Relaxed structures: C2/c Bi2Se3O10(110) on Fd-3m Si(111)

2 cells of Bi2Se3O10(110) on 10 of Si(111), with [001] along [10-1]; the film is strained by +1.9% and −4.3% in the plane and +2.3% along its normal. The learned potential PET-MAD placed the film on the substrate, for up to three pairs of terminations. DFT then relaxed up to 6 Å on each side of the interface, with the rest of the substrate held and the rest of the film rigid, and the same atoms of each slab alone.

The interface (24 Bi, 10 H, 120 O, 36 Se and 160 Si atoms), relaxed in r2SCAN+rVV10:
350
Lattice="-7.6806 0 0 -1.9202 -16.629 0 0 0 60.48" pbc="T T F"
H -9.589 -16.623 7.239
H -5.749 -16.623 7.239
H -7.669 -13.297 7.239
H -3.829 -13.297 7.239
H -5.749 -9.972 7.239
H -1.909 -9.972 7.239
H -7.669 -6.646 7.239
H -3.829 -6.646 7.239
H -5.749 -3.32 7.239
H -1.909 -3.32 7.239
Si -9.592 -16.625 8.733
Si -5.752 -16.625 8.733
Si -7.672 -13.299 8.733
Si -3.832 -13.299 8.733
Si -5.752 -9.973 8.733
Si -1.911 -9.973 8.733
Si -7.672 -6.648 8.733
Si -3.832 -6.648 8.733
Si -5.752 -3.322 8.733
Si -1.912 -3.322 8.733
Si -7.673 -15.518 9.489
Si -3.833 -15.518 9.489
Si -5.753 -12.192 9.489
Si -1.912 -12.192 9.489
Si -7.673 -8.866 9.489
Si -3.833 -8.866 9.489
Si -5.753 -5.54 9.489
Si -1.913 -5.54 9.489
Si -7.673 -2.215 9.489
Si -3.833 -2.215 9.489
Si -7.671 -15.517 11.838
Si -3.831 -15.517 11.838
Si -5.751 -12.191 11.838
Si -1.911 -12.191 11.838
Si -7.671 -8.865 11.838
Si -3.831 -8.865 11.838
Si -5.751 -5.539 11.838
Si -1.911 -5.539 11.838
Si -7.671 -2.214 11.838
Si -3.831 -2.214 11.838
Si -5.751 -14.409 12.617
Si -1.911 -14.409 12.617
Si -7.671 -11.083 12.617
Si -3.831 -11.083 12.617
Si -5.751 -7.757 12.617
Si -1.911 -7.757 12.617
Si -7.671 -4.431 12.617
Si -3.831 -4.431 12.617
Si -5.751 -1.106 12.617
Si -1.911 -1.106 12.617
Si -5.76 -14.412 14.964
Si -1.92 -14.412 14.964
Si -7.681 -11.086 14.964
Si -3.84 -11.086 14.964
Si -5.76 -7.76 14.964
Si -1.92 -7.76 14.964
Si -7.681 -4.434 14.964
Si -3.84 -4.434 14.964
Si -5.76 -1.109 14.964
Si -1.92 -1.109 14.964
Si -7.681 -13.303 15.748
Si -3.84 -13.303 15.748
Si -5.76 -9.977 15.748
Si -1.92 -9.977 15.748
Si -7.681 -6.652 15.748
Si -3.84 -6.652 15.748
Si -5.76 -3.326 15.748
Si -1.92 -3.326 15.748
Si -3.84 0 15.748
Si 0 0 15.748
Si -7.681 -13.303 18.1
Si -3.84 -13.303 18.1
Si -5.76 -9.977 18.1
Si -1.92 -9.977 18.1
Si -7.681 -6.652 18.1
Si -3.84 -6.652 18.1
Si -5.76 -3.326 18.1
Si -1.92 -3.326 18.1
Si -3.84 0 18.1
Si 0 0 18.1
Si -7.681 -15.52 18.883
Si -3.84 -15.52 18.883
Si -5.76 -12.195 18.883
Si -1.92 -12.195 18.883
Si -7.681 -8.869 18.883
Si -3.84 -8.869 18.883
Si -5.76 -5.543 18.883
Si -1.92 -5.543 18.883
Si -7.681 -2.217 18.883
Si -3.84 -2.217 18.883
Si -7.681 -15.52 21.235
Si -3.84 -15.52 21.235
Si -5.76 -12.195 21.235
Si -1.92 -12.195 21.235
Si -7.681 -8.869 21.235
Si -3.84 -8.869 21.235
Si -5.76 -5.543 21.235
Si -1.92 -5.543 21.235
Si -7.681 -2.217 21.235
Si -3.84 -2.217 21.235
Si -5.76 -14.412 22.019
Si -1.92 -14.412 22.019
Si -7.681 -11.086 22.019
Si -3.84 -11.086 22.019
Si -5.76 -7.76 22.019
Si -1.92 -7.76 22.019
Si -7.681 -4.434 22.019
Si -3.84 -4.434 22.019
Si -5.76 -1.109 22.019
Si -1.92 -1.109 22.019
Si -5.76 -14.412 24.371
Si -1.92 -14.412 24.371
Si -7.681 -11.086 24.371
Si -3.84 -11.086 24.371
Si -5.76 -7.76 24.371
Si -1.92 -7.76 24.371
Si -7.681 -4.434 24.371
Si -3.84 -4.434 24.371
Si -5.76 -1.109 24.371
Si -1.92 -1.109 24.371
Si -7.681 -13.303 25.155
Si -3.84 -13.303 25.155
Si -5.76 -9.977 25.155
Si -1.92 -9.977 25.155
Si -7.681 -6.652 25.155
Si -3.84 -6.652 25.155
Si -5.76 -3.326 25.155
Si -1.92 -3.326 25.155
Si -3.84 0 25.155
Si 0 0 25.155
Si -5.82 -16.623 27.499
Si -7.651 -13.308 27.533
Si -3.875 -13.291 27.504
Si -5.742 -9.971 27.537
Si -1.913 -9.997 27.505
Si -7.698 -6.652 27.506
Si -3.854 -6.618 27.492
Si -5.819 -3.358 27.523
Si -1.904 -3.303 27.489
Si -7.648 -0.001 27.528
Si -3.858 -15.537 28.156
Si -1.932 -5.516 28.248
Si -3.872 -2.237 28.168
Si -1.919 -12.231 28.253
Si -7.687 -8.873 28.282
Si -3.801 -8.829 28.256
Si -7.689 -15.49 28.429
Si -5.767 -12.163 28.409
Si -5.789 -5.582 28.353
Si -7.699 -2.199 28.406
Si -3.878 -15.495 30.452
Si -3.902 -2.403 30.46
Si -1.962 -12.358 30.595
Si -3.697 -8.784 30.595
Si -2.02 -5.408 30.561
Si -7.706 -8.857 30.652
Si -5.731 -5.535 30.736
Si -7.728 -2.185 30.844
Si -7.681 -15.465 30.857
Si -5.721 -12.192 30.854
Si -2.134 -1.069 31.229
Si -7.799 -11.129 31.337
Si -3.711 -11.008 31.335
Si -5.684 -7.859 31.38
Si -5.662 -1.135 31.365
Si -1.84 -7.538 31.475
Si -7.753 -4.467 31.462
Si -2.082 -14.501 31.604
Si -5.641 -14.422 31.598
Si -3.86 -4.43 31.68
O -2.648 -0.709 32.855
O -3.304 -10.831 32.972
O -5.292 -1.24 33.034
O -5.583 -8.066 33.094
O -1.619 -7.18 33.07
Se -1.727 -10.037 33.37
Bi -7.543 -6.043 33.738
Se -3.774 -1.844 33.715
Bi -3.915 -14.959 33.842
Se -5.628 -9.675 33.946
O -0.029 -0.153 34.327
O -7.202 -9.579 34.548
Se -7.745 -1.827 34.615
O -3.478 -12.818 34.772
O -6.234 -4.217 34.83
O -8.392 -12.544 35.003
O -1.681 -2.182 35.032
O -1.988 -10.011 35.084
O -3.519 -4.021 35.216
O -4.065 -1.02 35.168
O -4.731 -9.333 35.297
O -5.808 -14.407 35.542
O -1.237 -5.82 35.526
Se -2.118 -13.004 35.696
O -4.921 -6.295 35.746
Se -4.936 -4.644 35.751
O -2.149 -14.61 36.041
Bi -8.106 -16.211 36.204
Bi -3.252 -7.866 36.161
O -6.991 -1.72 36.166
Bi -7.975 -10.444 36.583
O -6.045 -11.91 36.706
Se -5.98 -13.567 36.939
Bi -2.958 -2.093 36.899
O -6.958 -8.447 37.045
O -1.975 -0.085 37.039
O -2.211 -12.087 37.075
Se -1.127 -5.374 37.13
O -5.029 -3.992 37.263
O -1.288 -3.746 37.317
O -7.333 -14.168 37.658
O -2.101 -9.192 37.747
O -2.407 -6.178 37.783
O -4.963 -0.844 37.789
O -4.454 -8.065 37.929
O -7.381 -5.666 37.858
O -4.684 -13.699 37.971
O -9.204 -16.216 38.134
Se -6.095 -8.15 38.448
Se -3.161 -16.404 38.529
Bi -3.985 -11.435 38.63
Bi -6.804 -3.073 38.612
O -5.932 -9.794 39.059
O -1.132 -1.48 39.059
Se -2.207 -8.628 39.447
Se -5.087 -0.314 39.447
O -8.105 -11.72 39.516
O -3.305 -3.406 39.516
O -2.749 -12.915 39.757
O -8.267 -8.838 39.849
O -5.63 -4.6 39.757
O -3.467 -0.524 39.849
O -2.921 -10.027 40.096
O -5.801 -1.713 40.096
Se -8.811 -13.125 40.162
Se -4.011 -4.811 40.162
O -5.099 -11.964 40.528
O -7.979 -3.65 40.528
Bi -7.044 -10.323 40.967
Bi -2.244 -2.009 40.967
Se -4.976 -13.62 41.12
Se -7.856 -5.305 41.12
O -3.436 -16.17 41.411
O -6.316 -7.855 41.411
O -6.603 -13.787 41.521
O -1.802 -5.473 41.521
O -8.473 -15.739 41.731
O -3.672 -7.425 41.731
O -8.958 -12.648 41.866
O -4.157 -4.333 41.866
Se -2.145 -16.362 42.41
Se -5.025 -8.047 42.41
O -8.778 -9.581 42.478
O -3.978 -1.267 42.478
O -4.973 -9.681 42.638
O -0.172 -1.366 42.638
O -4.281 -13.311 42.654
O -7.161 -4.996 42.654
Bi -3.223 -11.342 42.954
Bi -6.104 -3.028 42.954
Bi -7.806 -13.842 43.409
Bi -3.006 -5.527 43.409
O -6.059 -15.507 43.733
O -6.75 -11.871 43.704
O -1.259 -7.193 43.733
O -1.95 -3.557 43.704
O -2.256 -15.597 43.872
Se -1.202 -8.828 43.946
O -5.136 -7.282 43.872
Se -4.082 -0.514 43.946
O -2.078 -12.544 44.5
O -4.958 -4.229 44.5
O -2.55 -9.453 44.635
O -5.431 -1.139 44.635
O -4.429 -11.391 44.841
O -7.309 -3.076 44.841
O -7.583 -9.015 44.933
O -2.783 -0.7 44.933
Se -6.054 -11.566 45.239
Se -1.254 -3.252 45.239
Bi -3.985 -14.861 45.396
Bi -6.866 -6.546 45.396
O -5.943 -13.229 45.816
O -1.143 -4.915 45.816
Se -2.218 -12.064 46.203
Se -5.098 -3.749 46.203
O -8.116 -15.156 46.272
O -3.316 -6.841 46.272
O -2.761 -16.351 46.514
O -5.641 -8.036 46.514
O -8.278 -12.274 46.605
O -3.478 -3.959 46.605
Se -8.822 -16.561 46.918
O -2.932 -13.463 46.852
Se -4.022 -8.246 46.918
O -5.812 -5.148 46.852
O -5.11 -15.4 47.284
O -7.99 -7.086 47.284
Bi -7.114 -13.792 47.749
Bi -2.314 -5.477 47.749
Se -7.835 -8.77 47.794
Se -3.035 -0.455 47.794
O -3.878 -10.709 48.234
O -6.758 -2.394 48.234
O -1.717 -9.063 48.321
O -4.597 -0.748 48.321
O -8.902 -16.009 48.584
O -6.561 -11.245 48.591
O -4.102 -7.694 48.584
O -1.761 -2.931 48.591
O -4.848 -13.121 49.011
O -7.728 -4.806 49.011
Se -5.014 -11.483 49.109
Se -7.894 -3.168 49.109
O -8.891 -12.971 49.231
O -4.091 -4.657 49.231
O -7.067 -8.448 49.308
O -2.266 -0.134 49.308
Bi -3.178 -14.705 49.697
Bi -6.059 -6.39 49.697
Bi -2.968 -8.939 50.243
Bi -5.848 -0.624 50.243
O -7.04 -15.115 50.381
O -2.239 -6.801 50.381
O -4.846 -10.897 50.661
O -7.726 -2.582 50.661
Se -8.772 -12.496 50.817
Se -3.971 -4.181 50.817
O -1.586 -10.921 50.908
O -4.466 -2.606 50.908
O -2.491 -16.328 51.154
O -5.371 -8.014 51.154
Bi -6.927 -9.832 51.325
Bi -2.127 -1.517 51.325
O -4.605 -14.461 51.409
O -7.486 -6.146 51.409
O -7.263 -12.477 51.457
O -2.463 -4.162 51.457
O -2.13 -13.529 51.572
O -5.01 -5.215 51.572
Se -6.099 -15.078 51.832
O -0.992 -8.475 51.775
Se -1.298 -6.764 51.832
O -3.872 -0.161 51.775
O -3.441 -8.397 52.787
O -6.321 -0.083 52.787
Se -2.124 -16.206 52.917
Se -5.005 -7.891 52.917
O -5.948 -9.278 53.269
O -1.148 -0.964 53.269

The strained slab of C2/c Bi2Se3O10(110) alone (24 Bi, 120 O and 36 Se atoms), relaxed in r2SCAN+rVV10:
180
Lattice="-7.6806 0 0 -1.9202 -16.629 0 0 0 33.6" pbc="T T F"
O -5.104 -15.959 6.718
O -7.984 -7.645 6.721
Se -1.254 -9.023 7.077
Se -4.135 -0.707 7.075
O -2.812 -8.506 7.211
O -5.692 -0.19 7.21
Se -4.952 -10.137 8.146
Se -7.832 -1.822 8.146
O -5.255 -8.428 8.202
O -0.453 -0.112 8.202
O -8.941 -11.651 8.43
O -4.14 -3.336 8.43
Bi -4.125 -15.393 8.645
O -3.795 -12.733 8.566
O -6.449 -10.742 8.581
Bi -7.006 -7.077 8.647
O -6.675 -4.417 8.565
O -1.648 -2.426 8.581
O -8.567 -8.877 8.841
O -3.767 -0.563 8.84
O -1.759 -14.27 9.051
O -4.639 -5.954 9.051
Se -2.278 -12.708 9.18
Se -5.158 -4.392 9.179
O -6.183 -14.324 9.334
O -1.383 -6.01 9.336
O -4.005 -10.096 9.597
O -6.886 -1.781 9.598
Bi -8.088 -16.271 9.74
Bi -3.288 -7.958 9.739
Bi -7.874 -10.502 10.299
Bi -3.073 -2.187 10.298
O -6.881 -8.426 10.677
O -2.08 -0.112 10.676
O -2.14 -12.249 10.771
O -5.021 -3.934 10.771
Se -6.022 -13.726 10.881
Se -1.223 -5.412 10.882
O -6.203 -12.091 10.953
O -1.403 -3.776 10.954
O -4.481 -13.941 11.418
O -2.159 -9.2 11.406
O -7.362 -5.626 11.419
O -5.039 -0.884 11.406
O -9.342 -16.127 11.658
O -7.161 -14.502 11.745
O -4.542 -7.813 11.658
O -2.363 -6.186 11.747
Se -3.221 -16.422 12.188
Bi -3.929 -11.407 12.241
Se -6.102 -8.108 12.188
Bi -6.809 -3.093 12.241
O -5.956 -9.8 12.682
O -1.156 -1.486 12.682
O -8.129 -11.726 13.138
Se -2.231 -8.634 13.07
O -3.329 -3.412 13.138
Se -5.111 -0.32 13.07
O -2.774 -12.921 13.38
O -5.654 -4.607 13.38
O -8.291 -8.845 13.472
O -3.491 -0.53 13.472
O -2.945 -10.034 13.719
O -5.825 -1.719 13.719
Se -8.835 -13.131 13.784
Se -4.035 -4.817 13.784
O -5.123 -11.971 14.15
O -8.003 -3.656 14.15
Bi -7.069 -10.329 14.59
Bi -2.268 -2.015 14.59
Se -5 -13.626 14.743
Se -7.881 -5.311 14.743
O -3.46 -16.176 15.034
O -6.34 -7.862 15.034
O -6.627 -13.793 15.144
O -1.826 -5.479 15.144
O -8.497 -15.745 15.354
O -3.696 -7.431 15.354
O -8.982 -12.654 15.489
O -4.182 -4.34 15.489
Se -2.169 -16.368 16.033
Se -5.05 -8.053 16.033
O -1.122 -9.588 16.1
O -4.002 -1.273 16.1
O -4.305 -13.317 16.277
O -4.997 -9.687 16.26
O -7.185 -5.003 16.277
O -0.197 -1.372 16.26
Bi -3.248 -11.348 16.576
Bi -6.128 -3.034 16.576
Bi -7.83 -13.848 17.032
Bi -3.03 -5.533 17.032
O -6.775 -11.877 17.326
O -1.974 -3.563 17.326
O -6.083 -15.514 17.356
O -1.283 -7.199 17.356
O -2.28 -15.603 17.495
O -5.16 -7.288 17.495
Se -1.226 -8.834 17.569
Se -4.106 -0.52 17.569
O -2.102 -12.55 18.123
O -4.983 -4.236 18.123
O -2.575 -9.459 18.258
O -5.455 -1.145 18.258
O -4.453 -11.397 18.463
O -7.333 -3.083 18.463
O -7.607 -9.021 18.556
O -2.807 -0.707 18.556
Se -6.079 -11.573 18.861
Se -1.278 -3.258 18.861
Bi -4.01 -14.867 19.018
Bi -6.89 -6.553 19.018
O -5.968 -13.236 19.438
O -1.167 -4.921 19.438
Se -2.242 -12.07 19.826
Se -5.122 -3.755 19.826
O -8.141 -15.162 19.895
O -3.34 -6.848 19.895
O -2.785 -16.357 20.136
O -5.665 -8.042 20.136
O -8.303 -12.28 20.228
O -3.502 -3.966 20.228
Se -8.846 -16.567 20.541
O -2.956 -13.469 20.475
Se -4.046 -8.252 20.541
O -5.837 -5.155 20.475
O -5.134 -15.406 20.907
O -8.014 -7.092 20.907
Bi -7.138 -13.798 21.372
Se -7.859 -8.776 21.417
Bi -2.338 -5.483 21.372
Se -3.059 -0.462 21.417
O -3.902 -10.715 21.857
O -1.741 -9.069 21.943
O -6.782 -2.4 21.857
O -4.622 -0.755 21.943
O -8.927 -16.015 22.207
O -6.585 -11.251 22.214
O -4.126 -7.7 22.207
O -1.785 -2.937 22.214
O -4.872 -13.127 22.633
O -7.752 -4.812 22.633
Se -5.038 -11.489 22.732
Se -7.919 -3.175 22.732
O -8.916 -12.977 22.853
O -7.091 -8.454 22.93
O -4.115 -4.663 22.853
O -2.291 -0.14 22.93
Bi -3.203 -14.711 23.32
Bi -6.083 -6.397 23.32
Bi -2.992 -8.945 23.865
Bi -5.872 -0.63 23.865
O -7.064 -15.122 24.004
O -2.264 -6.807 24.004
O -4.87 -10.903 24.284
O -7.75 -2.589 24.284
Se -8.796 -12.502 24.44
Se -3.996 -4.188 24.44
O -1.61 -10.927 24.531
O -4.49 -2.612 24.531
O -2.515 -16.334 24.777
O -5.395 -8.02 24.777
Bi -6.952 -9.838 24.948
Bi -2.151 -1.523 24.948
O -4.63 -14.467 25.032
O -7.51 -6.153 25.032
O -7.288 -12.483 25.08
O -2.487 -4.168 25.08
O -2.154 -13.535 25.195
O -5.034 -5.221 25.195
O -1.016 -8.481 25.398
O -3.896 -0.167 25.398
Se -6.123 -15.084 25.454
Se -1.323 -6.77 25.454
O -3.465 -8.403 26.41
O -6.346 -0.089 26.41
Se -2.149 -16.212 26.54
Se -5.029 -7.897 26.54
O -5.972 -9.284 26.892
O -1.172 -0.97 26.892
